Relaxed structures from a DFT study of these cases:
- the reaction O-H* + Si(nPr)(OMe)3 → O-Si(nPr)(OMe)2* + MeOH (Si(nPr)(OMe)3 = trimethoxy(propyl)silane) on amorphous Ta2O5 with 4.7 OH per nm²
- the reaction Si(nPr)(OMe)3 → Si(nPr)(OMe)2* + OMe* (Si(nPr)(OMe)3 = trimethoxy(propyl)silane) on amorphous Ta2O5 with 4.7 OH per nm²
- trimethoxy(propyl)silane adsorbed on amorphous Ta2O5 with 4.7 OH per nm²

They can include metastable forms and reference structures, such as a clean host or a free molecule. Learned potentials proposed many of the starting structures, and made any amorphous part.

A slab (H12O66Ta24), relaxed in r2SCAN+rVV10 with the first 49 atoms held:
102
Lattice="11.1278 0 0 -0.443 11.4116 0 0 0 35" pbc="T T F"
H 3.724 9.519 6
H 2.882 7.387 6.176
O 2.842 9.295 6.318
O 2.924 6.495 6.567
H 0.595 9.244 6.573
H 1.854 0.684 7.546
O 0.745 9.534 7.479
H 6.773 5.905 7.679
O 9.882 7.999 7.74
O 7.698 6.181 7.752
O 4.599 10.292 7.785
O 2.536 0.328 8.125
O 4.84 5.154 8.054
Ta 2.679 9.712 8.248
Ta 3.183 6.081 8.387
O 7.596 0.341 8.471
O 9.711 10.951 8.577
H 5.228 4.592 8.747
O 1.61 5.16 8.701
O 10.525 2.332 8.774
O 10.202 5.142 8.752
Ta 9.133 6.652 8.841
O 3.209 7.957 8.753
Ta 5.841 0.005 9.033
O 1.934 2.64 8.963
Ta 10.502 9.309 9.037
O 4.866 1.625 9.154
Ta 9.224 1.087 9.33
Ta 0.372 3.85 9.551
O 7.918 2.576 9.663
O 1.227 9.526 9.707
Ta 3.028 1.444 9.814
O 8.508 8.423 9.819
O 3.427 10.754 9.916
O -0.254 7.551 10.128
O 3.652 5.792 10.381
O 8.093 5.994 10.474
O 5.946 4.169 10.618
O 5.814 10.594 10.649
Ta 7.89 4.029 10.814
O 9.86 3.814 10.904
O 9.649 0.663 11.041
O 5.704 8.032 10.97
O 10.435 9.963 11.014
O 1.763 1.004 11.234
O 3.557 2.826 11.165
O 1.224 3.877 11.188
Ta 7.494 7.897 11.373
O 2.809 8.551 11.393
Ta 0.811 8.426 11.545
Ta 4.327 4.613 11.552
Ta 4.377 9.513 11.611
Ta -0.207 11.404 12.217
O 1.216 6.756 12.399
O 7.701 9.409 12.468
O 3.765 11.205 12.512
O -0.041 2.03 12.562
O 8.009 3.507 12.584
Ta 1.954 2.716 12.716
O 10.202 8.1 12.715
O 0.993 9.982 12.724
O 2.92 4.596 12.948
O 5.372 5.518 12.887
Ta 10.042 3.594 12.972
O 9.954 5.432 12.997
O 7.694 6.826 13.002
O 4.823 8.998 13.341
O 3.57 2.283 13.683
O 9.699 11.11 13.692
O 1.626 0.87 13.769
O 0.792 3.924 13.841
Ta 1.747 5.84 14.015
Ta 3.473 0.371 14.082
Ta 9.651 7.023 14.084
O 3.062 7.162 14.211
Ta 8.194 10.16 14.161
Ta 6.485 5.957 14.327
O 6.702 11.308 14.254
O 9.393 3.175 14.746
O 0.15 6.664 14.916
O 8.654 8.492 14.971
O 2.899 10.067 15.013
Ta 3.996 8.531 15.144
O 8.33 5.691 15.167
O 6.29 4.291 15.262
O 5.661 7.248 15.274
O 4.823 0.787 15.467
O 2.356 5.271 15.806
Ta 8.021 3.771 15.875
Ta 6.525 0.349 16.079
O 5.424 9.689 16.124
O 7.998 10.761 16.177
O 7.363 2.041 16.273
H 1.951 4.538 16.277
H 6.1 9.094 16.469
H 2.998 6.876 16.771
O 3.343 7.789 16.766
H 8.415 10.341 16.932
O 8.599 4.245 17.606
H 8.895 5.111 17.896
O 6.332 0.136 17.971
H 5.461 10.822 18.428

A slab (C6H28O69SiTa24), relaxed in r2SCAN+rVV10 with the first 49 atoms held:
128
Lattice="11.1278 0 0 -0.443 11.4116 0 0 0 35" pbc="T T F"
H 3.724 9.519 6
H 2.882 7.387 6.176
O 2.842 9.295 6.318
O 2.924 6.495 6.567
H 0.595 9.244 6.573
H 1.854 0.684 7.546
O 0.745 9.534 7.479
H 6.773 5.905 7.679
O 9.882 7.999 7.74
O 7.698 6.181 7.752
O 4.599 10.292 7.785
O 2.536 0.328 8.125
O 4.84 5.154 8.054
Ta 2.679 9.712 8.248
Ta 3.183 6.081 8.387
O 7.596 0.341 8.471
O 9.711 10.951 8.577
H 5.228 4.592 8.747
O 1.61 5.16 8.701
O 10.525 2.332 8.774
O 10.202 5.142 8.752
Ta 9.133 6.652 8.841
O 3.209 7.957 8.753
Ta 5.841 0.005 9.033
O 1.934 2.64 8.963
Ta 10.502 9.309 9.037
O 4.866 1.625 9.154
Ta 9.224 1.087 9.33
Ta 0.372 3.85 9.551
O 7.918 2.576 9.663
O 1.227 9.526 9.707
Ta 3.028 1.444 9.814
O 8.508 8.423 9.819
O 3.427 10.754 9.916
O -0.254 7.551 10.128
O 3.652 5.792 10.381
O 8.093 5.994 10.474
O 5.946 4.169 10.618
O 5.814 10.594 10.649
Ta 7.89 4.029 10.814
O 9.86 3.814 10.904
O 9.649 0.663 11.041
O 5.704 8.032 10.97
O 10.435 9.963 11.014
O 1.763 1.004 11.234
O 3.557 2.826 11.165
O 1.224 3.877 11.188
Ta 7.494 7.897 11.373
O 2.809 8.551 11.393
Ta 4.331 4.605 11.549
Ta 0.81 8.419 11.546
Ta 4.376 9.519 11.602
Ta -0.193 11.402 12.209
O 1.211 6.751 12.403
O 7.711 9.41 12.464
O 3.773 11.223 12.501
O -0.031 2.028 12.569
O 7.974 3.5 12.564
Ta 1.937 2.735 12.729
O 10.201 8.09 12.716
O 0.997 9.978 12.722
O 2.905 4.608 12.947
O 5.379 5.471 12.914
Ta 9.995 3.556 12.988
O 9.935 5.403 13.042
O 7.695 6.821 13.011
O 4.847 9.028 13.333
O 3.57 2.313 13.691
O 9.729 11.107 13.699
O 1.649 0.874 13.778
O 0.777 3.915 13.894
Ta 1.778 5.862 14.023
Ta 3.507 0.403 14.076
Ta 9.66 7.013 14.092
O 3.058 7.226 14.176
Ta 8.219 10.161 14.15
O 6.752 11.342 14.243
Ta 6.509 5.927 14.337
O 9.285 3.069 14.664
O 0.164 6.658 14.924
O 8.668 8.496 14.973
O 2.932 10.106 15.026
Ta 4.022 8.56 15.128
O 8.361 5.715 15.219
O 6.379 4.258 15.278
O 5.656 7.224 15.253
O 4.867 0.827 15.46
O 2.414 5.331 15.794
H 10.822 4.008 15.919
Ta 8.093 3.842 16.005
Ta 6.579 0.392 16.055
O 5.466 9.705 16.104
O 8.04 10.758 16.175
H 1.315 2.025 16.322
O 7.428 2.05 16.295
H 6.147 9.102 16.426
H 2.098 4.728 16.486
O 10.257 4.081 16.707
H 3.03 6.885 16.69
O 3.36 7.807 16.748
H 2.956 2.45 16.859
H 8.378 10.224 16.898
C 1.923 2.322 17.183
H 10.025 1.412 17.299
H 0.499 6.625 17.429
O 1.479 3.576 17.724
O 7.886 4.231 17.839
H 1.876 1.545 17.948
O 6.385 0.147 17.967
Si -0.069 3.886 18.178
H 5.504 10.786 18.332
C 9.954 1.409 18.39
C 0.693 6.567 18.504
H 1.753 6.318 18.607
H 8.914 1.227 18.664
H 1.062 8.691 18.665
H 10.579 0.605 18.784
H 6.86 2.716 18.787
O 10.375 2.648 18.963
C 7.264 3.711 18.995
H 10.513 8.222 18.995
C -0.151 5.447 19.135
C 0.431 7.93 19.129
H 9.919 5.737 19.156
H 6.45 4.377 19.29
H 7.995 3.644 19.804
H 0.144 5.276 20.176
H 0.636 7.921 20.202

A slab (C5H24O68SiTa24), relaxed in r2SCAN+rVV10 with the first 49 atoms held:
122
Lattice="11.1278 0 0 -0.443 11.4116 0 0 0 35" pbc="T T F"
H 3.724 9.519 6
H 2.882 7.387 6.176
O 2.842 9.295 6.318
O 2.924 6.495 6.567
H 0.595 9.244 6.573
H 1.854 0.684 7.546
O 0.745 9.534 7.479
H 6.773 5.905 7.679
O 9.882 7.999 7.74
O 7.698 6.181 7.752
O 4.599 10.291 7.785
O 2.536 0.328 8.125
O 4.84 5.154 8.054
Ta 2.679 9.712 8.248
Ta 3.183 6.081 8.387
O 7.596 0.341 8.471
O 9.711 10.951 8.577
H 5.228 4.593 8.747
O 1.61 5.16 8.701
O 10.525 2.332 8.774
O 10.202 5.142 8.752
Ta 9.133 6.652 8.841
O 3.209 7.957 8.753
Ta 5.841 0.005 9.033
O 1.934 2.64 8.963
Ta 10.502 9.309 9.037
O 4.866 1.625 9.154
Ta 9.224 1.087 9.33
Ta 0.371 3.85 9.551
O 7.918 2.576 9.663
O 1.227 9.525 9.707
Ta 3.028 1.444 9.814
O 8.508 8.423 9.819
O 3.427 10.754 9.916
O -0.254 7.551 10.129
O 3.652 5.793 10.381
O 8.093 5.995 10.474
O 5.946 4.169 10.618
O 5.814 10.594 10.649
Ta 7.89 4.029 10.814
O 9.86 3.814 10.904
O 9.649 0.663 11.041
O 5.704 8.032 10.97
O 10.435 9.963 11.014
O 1.763 1.004 11.234
O 3.557 2.826 11.165
O 1.224 3.877 11.188
Ta 7.494 7.897 11.373
O 2.809 8.551 11.393
Ta 0.81 8.48 11.526
Ta 4.335 4.611 11.551
Ta 4.382 9.508 11.604
Ta 0.216 0.018 12.229
O 1.268 6.748 12.348
O -0.043 2.04 12.546
O 7.716 9.391 12.475
O 3.793 11.165 12.526
O 8.01 3.541 12.594
Ta 1.96 2.706 12.724
O 10.278 8.078 12.749
O 1.008 10.012 12.701
O 5.393 5.514 12.864
Ta 10.046 3.595 12.988
O 2.938 4.585 12.978
O 10.018 5.432 12.981
O 7.723 6.817 12.995
O 4.819 8.921 13.327
O 3.563 2.242 13.65
O 9.701 11.106 13.7
O 1.593 0.869 13.772
O 0.813 3.914 13.872
Ta 1.714 5.877 13.899
Ta 3.439 0.318 14.083
Ta 9.649 7.004 14.101
Ta 8.183 10.165 14.181
O 6.726 11.332 14.213
Ta 6.519 5.901 14.323
O 3.038 7.048 14.386
O 9.403 3.091 14.73
O 0.169 6.623 14.93
O 2.869 9.979 14.913
O 8.671 8.466 14.958
O 8.347 5.615 15.132
O 6.271 4.221 15.213
Ta 4.136 8.558 15.16
O 5.641 7.136 15.293
O 4.728 0.761 15.473
Ta 7.975 3.629 15.839
O 2.255 5.236 16.049
O 5.374 9.73 15.962
Ta 6.422 0.176 16.069
O 7.326 1.938 16.244
O 7.972 10.679 16.185
H 0.84 9.724 16.367
H 2.603 6.057 16.454
H 10.75 0.174 16.573
H 1.257 0.823 16.57
H 1.497 4.96 16.577
O 3.355 7.962 16.881
H 8.178 10.02 16.854
C 0.559 0.192 17.13
C 0.698 10.209 17.337
O 8.516 4.146 17.58
H 2.706 10.971 17.573
H -0.008 9.586 17.897
O 6.246 0.002 17.963
H 0.376 0.683 18.091
C 2.035 10.267 18.086
H 8.409 3.568 18.341
Si 3.01 8.711 18.28
H 5.445 10.578 18.318
H 3.289 5.967 18.776
O 4.465 9.081 18.995
H 1.881 10.694 19.086
O 2.187 7.682 19.254
C 2.686 6.396 19.585
H 1.841 5.736 19.785
C 4.511 9.455 20.371
H 3.311 6.443 20.482
H 4.322 10.527 20.485
H 5.508 9.232 20.752
H 3.773 8.903 20.96

A slab (C5H24O68SiTa24), relaxed in r2SCAN+rVV10 with the first 49 atoms held:
122
Lattice="11.1278 0 0 -0.443 11.4116 0 0 0 35" pbc="T T F"
H 3.724 9.519 6
H 2.882 7.387 6.176
O 2.842 9.295 6.318
O 2.924 6.495 6.567
H 0.595 9.244 6.573
H 1.854 0.684 7.546
O 0.745 9.534 7.479
H 6.773 5.905 7.679
O 9.882 7.999 7.74
O 7.698 6.181 7.752
O 4.599 10.292 7.785
O 2.536 0.328 8.125
O 4.84 5.154 8.054
Ta 2.679 9.712 8.248
Ta 3.183 6.081 8.387
O 7.596 0.341 8.471
O 9.711 10.951 8.577
H 5.228 4.592 8.747
O 1.61 5.16 8.701
O 10.525 2.332 8.774
O 10.202 5.142 8.752
Ta 9.133 6.652 8.841
O 3.209 7.957 8.753
Ta 5.841 0.005 9.033
O 1.934 2.64 8.963
Ta 10.502 9.309 9.037
O 4.866 1.625 9.154
Ta 9.224 1.087 9.33
Ta 0.372 3.85 9.551
O 7.918 2.576 9.663
O 1.227 9.526 9.707
Ta 3.028 1.444 9.814
O 8.508 8.423 9.819
O 3.427 10.754 9.916
O -0.254 7.551 10.129
O 3.652 5.792 10.381
O 8.093 5.994 10.474
O 5.946 4.169 10.618
O 5.814 10.594 10.649
Ta 7.89 4.029 10.814
O 9.86 3.814 10.904
O 9.649 0.663 11.041
O 5.704 8.032 10.97
O 10.435 9.963 11.014
O 1.763 1.004 11.234
O 3.557 2.826 11.165
O 1.224 3.877 11.188
Ta 7.494 7.897 11.373
O 2.809 8.551 11.393
Ta 4.334 4.615 11.549
Ta 0.815 8.474 11.531
Ta 4.379 9.513 11.615
Ta 0.223 0.014 12.224
O 1.3 6.755 12.385
O -0.052 2.036 12.547
O 7.731 9.387 12.476
O 3.811 11.214 12.525
O 8.004 3.536 12.594
Ta 1.942 2.709 12.71
O 1.018 10.008 12.691
O 10.31 8.074 12.783
O 2.923 4.607 12.93
O 5.388 5.514 12.88
Ta 10.038 3.596 12.989
O 10 5.437 12.976
O 7.725 6.826 13.004
O 4.777 8.93 13.337
O 1.617 0.869 13.737
O 9.728 11.098 13.707
O 3.503 2.334 13.778
O 0.802 3.914 13.842
Ta 1.719 5.868 13.934
Ta 3.471 0.353 14.09
Ta 9.663 6.991 14.12
Ta 8.206 10.163 14.183
O 6.771 11.345 14.207
Ta 6.511 5.931 14.331
O 2.978 7.063 14.536
O 9.407 3.13 14.738
O 2.868 10.041 14.926
O 0.176 6.55 14.967
O 8.68 8.456 14.968
O 8.336 5.638 15.142
O 6.254 4.262 15.246
Ta 4.108 8.593 15.215
H 3.147 3.853 15.301
O 5.604 7.147 15.307
O 4.782 0.797 15.457
O 2.707 4.644 15.666
Ta 7.978 3.662 15.851
O 5.411 9.753 15.949
Ta 6.462 0.187 16.077
H 3.404 5.174 16.073
O 7.354 1.961 16.209
O 8.01 10.694 16.189
H 1.376 0.919 16.559
H 0.968 9.816 16.606
H 10.881 0.266 16.743
H 8.228 10.044 16.864
O 3.396 8.161 16.958
C 0.727 0.346 17.23
C 0.891 10.391 17.534
O 8.488 4.172 17.597
H 2.91 11.167 17.581
H 1.428 6.797 17.919
O 6.278 0.099 17.959
H 0.609 0.933 18.144
H 6.021 7.99 18.176
H 0.22 9.829 18.194
C 2.275 10.508 18.188
H 8.456 3.579 18.354
Si 3.18 8.908 18.391
H 5.425 10.768 18.453
C 1.471 6.914 19.006
O 4.647 9.289 19.049
C 5.665 8.291 19.166
H 2.19 10.997 19.166
H 0.493 7.244 19.364
O 2.47 7.844 19.402
H 1.697 5.945 19.455
H 5.285 7.417 19.698
H 6.49 8.721 19.734
